Relaxed structures from a DFT study of a vacancy of Ni in Ni (Fm-3m)

They can include metastable forms and reference structures, such as a clean host or a free molecule. Learned potentials proposed many of the starting structures, and made any amorphous part.

A periodic cell (Ni107, net moment 70.3 μB), relaxed in RPBE:
107
Lattice="0 -10.6589 0 -10.6589 0 0 0 0 -10.6589" pbc="T T T"
Ni -7.113 -10.654 -10.654
Ni -3.546 -10.654 -10.654
Ni -5.329 -8.882 -10.656
Ni -7.113 -7.11 -10.654
Ni -3.546 -7.11 -10.654
Ni -8.887 -5.336 -10.654
Ni -1.772 -5.336 -10.654
Ni 0 -3.553 -10.656
Ni -8.887 -1.77 -10.654
Ni -1.772 -1.77 -10.654
Ni 0 -10.637 -10.637
Ni -8.905 -8.882 -10.637
Ni -1.754 -8.882 -10.637
Ni 0 -7.128 -10.637
Ni -5.329 -10.656 -8.882
Ni -8.905 -10.637 -8.882
Ni -1.754 -10.637 -8.882
Ni -7.122 -8.882 -8.882
Ni -3.537 -8.882 -8.882
Ni -8.905 -7.128 -8.882
Ni -5.329 -7.109 -8.882
Ni -1.754 -7.128 -8.882
Ni -7.108 -5.331 -8.882
Ni -3.551 -5.331 -8.882
Ni 0 -5.345 -8.882
Ni -8.885 -3.553 -8.882
Ni -5.329 -3.553 -8.882
Ni -1.774 -3.553 -8.882
Ni -7.108 -1.775 -8.882
Ni -3.551 -1.775 -8.882
Ni 0 -1.761 -8.882
Ni -7.113 -10.654 -7.11
Ni -3.546 -10.654 -7.11
Ni 0 -10.637 -7.128
Ni -8.905 -8.882 -7.128
Ni -5.329 -8.882 -7.109
Ni -1.754 -8.882 -7.128
Ni -7.113 -7.11 -7.11
Ni -3.546 -7.11 -7.11
Ni 0 -7.128 -7.128
Ni -8.887 -5.336 -7.11
Ni -5.329 -5.332 -7.106
Ni -1.772 -5.336 -7.11
Ni -7.108 -3.553 -7.106
Ni -3.551 -3.553 -7.106
Ni 0 -3.553 -7.109
Ni -8.887 -1.77 -7.11
Ni -5.329 -1.774 -7.106
Ni -1.772 -1.77 -7.11
Ni -8.887 -10.654 -5.336
Ni -1.772 -10.654 -5.336
Ni -7.108 -8.882 -5.331
Ni -3.551 -8.882 -5.331
Ni 0 -8.882 -5.345
Ni -8.887 -7.11 -5.336
Ni -5.329 -7.106 -5.332
Ni -1.772 -7.11 -5.336
Ni -7.109 -5.333 -5.333
Ni -3.55 -5.333 -5.333
Ni 0 -5.331 -5.331
Ni -8.882 -3.553 -5.332
Ni -5.329 -3.553 -5.33
Ni -1.777 -3.553 -5.332
Ni -7.109 -1.773 -5.333
Ni -3.55 -1.773 -5.333
Ni 0 -1.775 -5.331
Ni -5.329 0 -5.332
Ni 0 -10.656 -3.553
Ni -8.885 -8.882 -3.553
Ni -5.329 -8.882 -3.553
Ni -1.774 -8.882 -3.553
Ni -7.108 -7.106 -3.553
Ni -3.551 -7.106 -3.553
Ni 0 -7.109 -3.553
Ni -8.882 -5.332 -3.553
Ni -5.329 -5.33 -3.553
Ni -1.777 -5.332 -3.553
Ni -7.107 -3.553 -3.553
Ni -3.552 -3.553 -3.553
Ni 0 -3.553 -3.553
Ni -8.882 -1.774 -3.553
Ni -5.329 -1.776 -3.553
Ni -1.777 -1.774 -3.553
Ni -7.108 0 -3.553
Ni -3.551 0 -3.553
Ni -8.887 -10.654 -1.77
Ni -1.772 -10.654 -1.77
Ni -7.108 -8.882 -1.775
Ni -3.551 -8.882 -1.775
Ni 0 -8.882 -1.761
Ni -8.887 -7.11 -1.77
Ni -5.329 -7.106 -1.774
Ni -1.772 -7.11 -1.77
Ni -7.109 -5.333 -1.773
Ni -3.55 -5.333 -1.773
Ni 0 -5.331 -1.775
Ni -8.882 -3.553 -1.774
Ni -5.329 -3.553 -1.776
Ni -1.777 -3.553 -1.774
Ni -7.109 -1.773 -1.773
Ni -3.55 -1.773 -1.773
Ni 0 -1.775 -1.775
Ni -5.329 0 -1.774
Ni -5.329 -5.332 0
Ni -7.108 -3.553 0
Ni -3.551 -3.553 0
Ni -5.329 -1.774 0

A periodic cell (Ni107, net moment 66.9 μB), relaxed in PBEsol:
107
Lattice="0 -10.388 0 -10.388 0 0 0 0 -10.388" pbc="T T T"
Ni -6.933 -10.383 -10.383
Ni -3.455 -10.383 -10.383
Ni 0 -10.364 -10.364
Ni -8.681 -8.657 -10.364
Ni -5.194 -8.657 -10.385
Ni -1.707 -8.657 -10.364
Ni -6.933 -6.93 -10.383
Ni -3.455 -6.93 -10.383
Ni 0 -6.95 -10.364
Ni -8.661 -5.201 -10.383
Ni -1.727 -5.201 -10.383
Ni 0 -3.463 -10.385
Ni -8.661 -1.724 -10.383
Ni -1.727 -1.724 -10.383
Ni -8.681 -10.364 -8.657
Ni -5.194 -10.385 -8.657
Ni -1.707 -10.364 -8.657
Ni -6.939 -8.657 -8.657
Ni -3.449 -8.657 -8.657
Ni -8.681 -6.95 -8.657
Ni -5.194 -6.928 -8.657
Ni -1.707 -6.95 -8.657
Ni -6.928 -5.197 -8.657
Ni -3.46 -5.197 -8.657
Ni 0 -5.208 -8.657
Ni -8.659 -3.463 -8.657
Ni -5.194 -3.463 -8.657
Ni -1.729 -3.463 -8.657
Ni -6.928 -1.729 -8.657
Ni -3.46 -1.729 -8.657
Ni 0 -1.717 -8.657
Ni -6.933 -10.383 -6.93
Ni -3.455 -10.383 -6.93
Ni 0 -10.364 -6.95
Ni -8.681 -8.657 -6.95
Ni -5.194 -8.657 -6.928
Ni -1.707 -8.657 -6.95
Ni -6.933 -6.93 -6.93
Ni -3.455 -6.93 -6.93
Ni 0 -6.95 -6.95
Ni -8.661 -5.201 -6.93
Ni -5.194 -5.197 -6.925
Ni -1.727 -5.201 -6.93
Ni -6.928 -3.463 -6.925
Ni -3.46 -3.463 -6.925
Ni 0 -3.463 -6.928
Ni -8.661 -1.724 -6.93
Ni -5.194 -1.729 -6.925
Ni -1.727 -1.724 -6.93
Ni -8.661 -10.383 -5.201
Ni -1.727 -10.383 -5.201
Ni -6.928 -8.657 -5.197
Ni -3.46 -8.657 -5.197
Ni 0 -8.657 -5.208
Ni -8.661 -6.93 -5.201
Ni -5.194 -6.925 -5.197
Ni -1.727 -6.93 -5.201
Ni -6.929 -5.197 -5.197
Ni -3.459 -5.197 -5.197
Ni 0 -5.197 -5.197
Ni -8.657 -3.463 -5.197
Ni -5.194 -3.463 -5.195
Ni -1.731 -3.463 -5.197
Ni -6.929 -1.728 -5.197
Ni -3.459 -1.728 -5.197
Ni 0 -1.729 -5.197
Ni -5.194 0 -5.197
Ni 0 -10.385 -3.463
Ni -8.659 -8.657 -3.463
Ni -5.194 -8.657 -3.463
Ni -1.729 -8.657 -3.463
Ni -6.928 -6.925 -3.463
Ni -3.46 -6.925 -3.463
Ni 0 -6.928 -3.463
Ni -8.657 -5.197 -3.463
Ni -5.194 -5.195 -3.463
Ni -1.731 -5.197 -3.463
Ni -6.926 -3.463 -3.463
Ni -3.462 -3.463 -3.463
Ni 0 -3.463 -3.463
Ni -8.657 -1.729 -3.463
Ni -5.194 -1.73 -3.463
Ni -1.731 -1.729 -3.463
Ni -6.928 0 -3.463
Ni -3.46 0 -3.463
Ni -8.661 -10.383 -1.724
Ni -1.727 -10.383 -1.724
Ni -6.928 -8.657 -1.729
Ni -3.46 -8.657 -1.729
Ni 0 -8.657 -1.717
Ni -8.661 -6.93 -1.724
Ni -5.194 -6.925 -1.729
Ni -1.727 -6.93 -1.724
Ni -6.929 -5.197 -1.728
Ni -3.459 -5.197 -1.728
Ni 0 -5.197 -1.729
Ni -8.657 -3.463 -1.729
Ni -5.194 -3.463 -1.73
Ni -1.731 -3.463 -1.729
Ni -6.929 -1.728 -1.728
Ni -3.459 -1.728 -1.728
Ni 0 -1.729 -1.729
Ni -5.194 0 -1.729
Ni -5.194 -5.197 0
Ni -6.928 -3.463 0
Ni -3.46 -3.463 0
Ni -5.194 -1.729 0
